Relaxed structures: Pnma CuSbS2(001) on Pmn21 Cu2ZnSiS4(010)

2 cells of CuSbS2(001) on 1 of Cu2ZnSiS4(010), with [100] along [001]; the film is strained by +0.9% and −3.4% in the plane and +1.6% along its normal. The learned potential PET-MAD placed the film on the substrate, for up to three pairs of terminations. DFT then relaxed up to 6 Å on each side of the interface, with the rest of the substrate held and the rest of the film rigid, and the same atoms of each slab alone.

The interface (28 Cu, 56 S, 16 Sb, 6 Si and 6 Zn atoms), relaxed in r2SCAN+rVV10:
112
Lattice="6.0986 0 0 0 7.283 0 0 0 60.48" pbc="T T F"
S 0.712 1.728 6.993
S 0.714 5.562 6.992
Cu 2.787 1.819 7.683
Cu 2.786 5.462 7.686
S 4.014 0 8.012
Si 0.075 0.003 8.077
Zn 0.134 3.647 8.215
S 3.852 3.641 8.354
S 0.755 0.004 10.127
Zn 3.095 0.002 10.173
S 0.959 3.643 10.396
Si 3.098 3.643 10.355
Cu 6.093 1.79 11.311
Cu 6.092 5.499 11.309
S 3.828 1.901 11.374
S 3.828 5.387 11.372
S 0.771 1.729 13.472
Cu 3.031 1.84 13.515
Cu 3.031 5.443 13.515
S 0.771 5.554 13.472
Si 0.045 0 14.518
S 4.003 0 14.454
Zn 0.037 3.642 14.637
S 3.802 3.642 14.686
S 0.752 0 16.532
Zn 3.087 0 16.581
Si 3.094 3.642 16.699
S 0.954 3.642 16.763
Cu 6.08 1.802 17.702
S 3.82 1.912 17.746
S 3.82 5.37 17.746
Cu 6.08 5.481 17.702
S 0.774 1.725 19.851
Cu 3.03 1.838 19.896
Cu 3.031 5.447 19.896
S 0.774 5.562 19.851
S 4.001 0.001 20.827
Si 0.043 0.002 20.91
Zn 0.041 3.643 20.992
S 3.809 3.643 21.046
S 0.745 0.003 22.933
Zn 3.08 0.003 22.947
S 0.957 3.645 23.109
Si 3.098 3.644 23.062
Cu 6.074 1.833 24.087
S 3.815 1.907 24.104
S 3.815 5.381 24.104
Cu 6.075 5.456 24.087
S 0.785 1.811 26.197
S 0.785 5.481 26.197
Cu 3.047 1.856 26.27
Cu 3.047 5.437 26.27
S 3.832 0.005 27.352
S 3.822 3.646 27.449
Sb 0.117 0.006 27.889
Sb 0.126 3.648 27.877
Sb 2.889 1.839 29.781
Sb 2.889 5.482 29.781
S 5.29 1.815 30.25
S 5.29 5.459 30.25
Cu 6.077 3.63 31.381
Cu 6.077 7.271 31.381
S 2.253 0.018 31.473
S 2.253 3.659 31.473
S 5.303 0.015 33.522
S 5.303 3.657 33.522
Cu 3.027 3.629 33.611
Cu 3.027 7.271 33.611
S 2.244 1.811 34.752
S 2.244 5.452 34.752
Sb 5.926 1.858 35.222
Sb 5.926 5.5 35.222
Sb 3.202 3.561 37.099
Sb 3.202 7.203 37.099
S 0.786 3.61 37.568
S 0.786 7.251 37.568
Cu 6.096 1.792 38.707
Cu 6.096 5.434 38.707
S 3.822 1.767 38.799
S 3.822 5.408 38.799
S 0.772 1.769 40.848
S 0.772 5.41 40.848
Cu 3.044 1.788 40.939
Cu 3.044 5.429 40.939
S 3.834 3.607 42.078
S 3.834 7.248 42.078
Sb 0.151 3.563 42.547
Sb 0.151 7.204 42.547
Sb 2.873 1.864 44.422
Sb 2.873 5.506 44.422
S 5.292 1.811 44.891
S 5.292 5.452 44.891
Cu 6.077 3.63 46.033
Cu 6.077 7.271 46.033
S 2.253 0.018 46.124
S 2.253 3.659 46.124
S 5.303 0.015 48.173
S 5.303 3.657 48.173
Cu 3.027 3.629 48.263
Cu 3.027 7.271 48.263
S 2.274 1.815 49.392
S 2.274 5.456 49.392
Sb 5.973 1.834 49.834
Sb 5.973 5.475 49.834
Sb 3.323 0.006 51.85
Sb 3.323 3.647 51.85
S 0.933 3.633 52.366
S 0.933 7.275 52.366
Cu 5.961 1.811 52.901
Cu 5.961 5.453 52.901
S 3.867 1.825 53.541
S 3.867 5.466 53.541

The strained slab of Pnma CuSbS2(001) alone (16 Cu, 32 S and 16 Sb atoms), relaxed in r2SCAN+rVV10:
64
Lattice="6.0986 0 0 0 7.283 0 0 0 40.96" pbc="T T F"
S 0.874 1.918 6.744
S 0.877 5.369 6.747
S 4.092 7.281 7.013
Cu 2.984 1.808 7.409
Cu 2.982 5.475 7.432
Sb 0.109 0.003 8.182
S 3.938 3.638 8.168
Sb 0.287 3.643 8.486
Sb 2.918 1.826 10.442
Sb 2.916 5.497 10.45
S 5.296 1.801 10.884
S 5.296 5.472 10.884
Cu 6.04 3.631 12.02
Cu 6.04 7.272 12.02
S 2.217 0.019 12.112
S 2.217 3.661 12.112
S 5.267 0.016 14.161
S 5.267 3.658 14.161
Cu 2.99 3.63 14.25
Cu 2.99 7.272 14.25
S 2.207 1.812 15.39
S 2.207 5.454 15.39
Sb 5.889 1.86 15.861
Sb 5.889 5.501 15.861
Sb 3.165 3.562 17.738
Sb 3.165 7.204 17.738
S 0.749 3.611 18.207
S 0.749 7.252 18.207
Cu 6.059 1.793 19.346
Cu 6.059 5.435 19.346
S 3.785 1.768 19.438
S 3.785 5.41 19.438
S 0.735 1.77 21.487
S 0.735 5.411 21.487
Cu 3.008 1.789 21.578
Cu 3.008 5.431 21.578
S 3.797 3.608 22.717
S 3.797 7.249 22.717
Sb 0.114 3.564 23.186
Sb 0.114 7.206 23.186
Sb 2.837 1.866 25.061
Sb 2.837 5.507 25.061
S 5.255 1.812 25.53
S 5.255 5.453 25.53
Cu 6.04 3.631 26.672
Cu 6.04 7.272 26.672
S 2.217 0.019 26.763
S 2.217 3.661 26.763
S 5.267 0.016 28.812
S 5.267 3.658 28.812
Cu 2.99 3.63 28.901
Cu 2.99 7.272 28.901
S 2.237 1.816 30.031
S 2.237 5.457 30.031
Sb 5.937 1.835 30.473
Sb 5.937 5.476 30.473
Sb 3.286 0.007 32.489
Sb 3.286 3.648 32.489
S 0.897 3.634 33.005
S 0.897 7.276 33.005
Cu 5.925 1.812 33.539
Cu 5.925 5.454 33.539
S 3.83 1.826 34.18
S 3.83 5.468 34.18

The interface (28 Cu, 56 S, 16 Sb, 6 Si and 6 Zn atoms), relaxed in r2SCAN+rVV10:
112
Lattice="6.0986 0 0 0 7.283 0 0 0 60.48" pbc="T T F"
S 0.712 1.728 6.902
S 0.714 5.562 6.9
Cu 2.787 1.819 7.591
Cu 2.786 5.462 7.594
S 4.014 0 7.921
Si 0.075 0.003 7.985
Zn 0.134 3.647 8.124
S 3.852 3.641 8.263
S 0.755 0.004 10.035
Zn 3.095 0.002 10.081
S 0.959 3.643 10.305
Si 3.098 3.643 10.263
Cu 6.093 1.79 11.22
Cu 6.092 5.499 11.218
S 3.828 1.901 11.282
S 3.828 5.387 11.281
S 0.771 1.729 13.38
Cu 3.031 1.84 13.424
Cu 3.031 5.443 13.424
S 0.771 5.554 13.38
Si 0.045 0 14.426
S 4.003 0 14.363
Zn 0.037 3.642 14.545
S 3.802 3.642 14.594
S 0.752 0 16.44
Zn 3.087 0 16.489
Si 3.094 3.642 16.608
S 0.954 3.642 16.671
Cu 6.08 1.802 17.61
Cu 6.08 5.481 17.61
S 3.82 1.912 17.654
S 3.82 5.37 17.654
S 0.774 1.733 19.754
Cu 3.032 1.835 19.807
Cu 3.032 5.441 19.807
S 0.774 5.543 19.754
S 4 7.279 20.734
Si 0.038 7.279 20.778
Zn 0.021 3.638 20.92
S 3.792 3.638 20.964
S 0.786 7.279 22.792
Zn 3.145 7.274 22.9
Si 3.131 3.634 23.01
S 0.962 3.64 23.057
Cu 5.885 1.829 23.579
Cu 5.886 5.45 23.59
S 3.748 1.901 24.081
S 3.747 5.366 24.083
Sb 5.886 3.617 26.517
Sb 5.88 7.258 26.48
S 2.127 7.257 26.787
S 2.119 3.614 26.902
Cu 2.841 1.762 27.991
Cu 2.841 5.468 27.989
S 5.092 1.778 28.106
S 5.092 5.457 28.107
S 2.107 1.766 30.138
S 2.108 5.418 30.137
Cu 5.931 1.797 30.194
Cu 5.932 5.441 30.195
S 5.153 3.618 31.359
S 5.153 7.26 31.359
Sb 2.738 3.574 31.828
Sb 2.738 7.216 31.828
Sb 0.016 1.876 33.703
Sb 0.016 5.517 33.703
S 3.696 1.822 34.172
S 3.696 5.463 34.172
Cu 2.91 -0.001 35.314
Cu 2.91 3.641 35.314
S 0.636 0.029 35.405
S 0.636 3.671 35.405
S 3.684 0.026 37.454
Cu 5.961 3.64 37.544
S 3.684 3.668 37.454
Cu 5.961 7.282 37.544
S 0.645 1.822 38.684
S 0.645 5.464 38.684
Sb 3.062 1.87 39.155
Sb 3.062 5.511 39.155
Sb 5.786 3.572 41.031
Sb 5.786 7.214 41.031
S 2.103 3.621 41.501
S 2.103 7.263 41.501
Cu 2.892 1.804 42.639
Cu 2.892 5.445 42.639
S 5.165 1.778 42.731
S 5.165 5.42 42.731
S 2.118 1.78 44.78
S 2.118 5.422 44.78
Cu 5.943 1.799 44.871
Cu 5.943 5.441 44.871
S 5.153 3.618 46.01
S 5.153 7.26 46.01
Sb 2.738 3.574 46.479
Sb 2.738 7.216 46.479
Sb 0.016 1.876 48.354
Sb 0.016 5.517 48.354
S 3.696 1.822 48.824
S 3.696 5.463 48.824
Cu 2.91 3.64 49.943
Cu 2.91 7.282 49.943
S 0.633 0.036 50.044
S 0.633 3.677 50.044
S 3.713 0.016 52.053
S 3.713 3.658 52.053
Cu 5.973 0.008 52.196
Cu 5.973 3.65 52.196
S 0.62 1.83 53.332
S 0.62 5.471 53.332
Sb 2.958 1.832 53.678
Sb 2.958 5.474 53.678

The strained slab of Pnma CuSbS2(001) alone (16 Cu, 32 S and 16 Sb atoms), relaxed in r2SCAN+rVV10:
64
Lattice="6.0986 0 0 0 7.283 0 0 0 40.32" pbc="T T F"
Sb 5.868 3.609 6.563
Sb 5.867 7.25 6.562
S 2.106 3.603 6.91
S 2.106 7.245 6.91
Cu 2.825 1.783 8.063
Cu 2.825 5.424 8.063
S 5.084 1.788 8.163
S 5.084 5.43 8.163
S 2.088 1.761 10.206
S 2.088 5.403 10.206
Cu 5.912 1.788 10.269
Cu 5.912 5.43 10.269
S 5.126 3.608 11.427
S 5.126 7.25 11.427
Sb 2.711 3.565 11.896
Sb 2.711 7.206 11.896
Sb 6.087 1.866 13.771
Sb 6.087 5.508 13.771
S 3.669 1.812 14.241
S 3.669 5.454 14.241
Cu 2.883 3.631 15.382
Cu 2.883 7.273 15.382
S 0.608 0.02 15.473
S 0.608 3.661 15.473
S 3.657 0.017 17.523
S 3.657 3.658 17.523
Cu 5.933 3.631 17.612
Cu 5.933 7.272 17.612
S 0.618 1.813 18.752
S 0.618 5.454 18.752
Sb 3.034 1.86 19.223
Sb 3.034 5.502 19.223
Sb 5.759 3.563 21.099
Sb 5.759 7.204 21.099
S 2.076 3.611 21.569
S 2.076 7.253 21.569
Cu 2.865 1.794 22.708
Cu 2.865 5.435 22.708
S 5.138 1.769 22.8
S 5.138 5.41 22.8
S 2.09 1.77 24.848
S 2.09 5.412 24.848
Cu 5.916 1.79 24.94
Cu 5.916 5.431 24.94
S 5.126 3.608 26.078
S 5.126 7.25 26.078
Sb 2.711 3.565 26.548
Sb 2.711 7.206 26.548
Sb 6.087 1.866 28.423
Sb 6.087 5.508 28.423
S 3.669 1.812 28.892
S 3.669 5.454 28.892
Cu 2.882 3.63 30.011
Cu 2.882 7.272 30.011
S 0.606 0.026 30.112
S 0.606 3.667 30.112
S 3.685 0.007 32.122
S 3.685 3.648 32.122
Cu 5.946 3.64 32.264
Cu 5.946 7.281 32.264
S 0.592 1.82 33.4
S 0.592 5.462 33.4
Sb 2.93 1.823 33.746
Sb 2.93 5.464 33.746
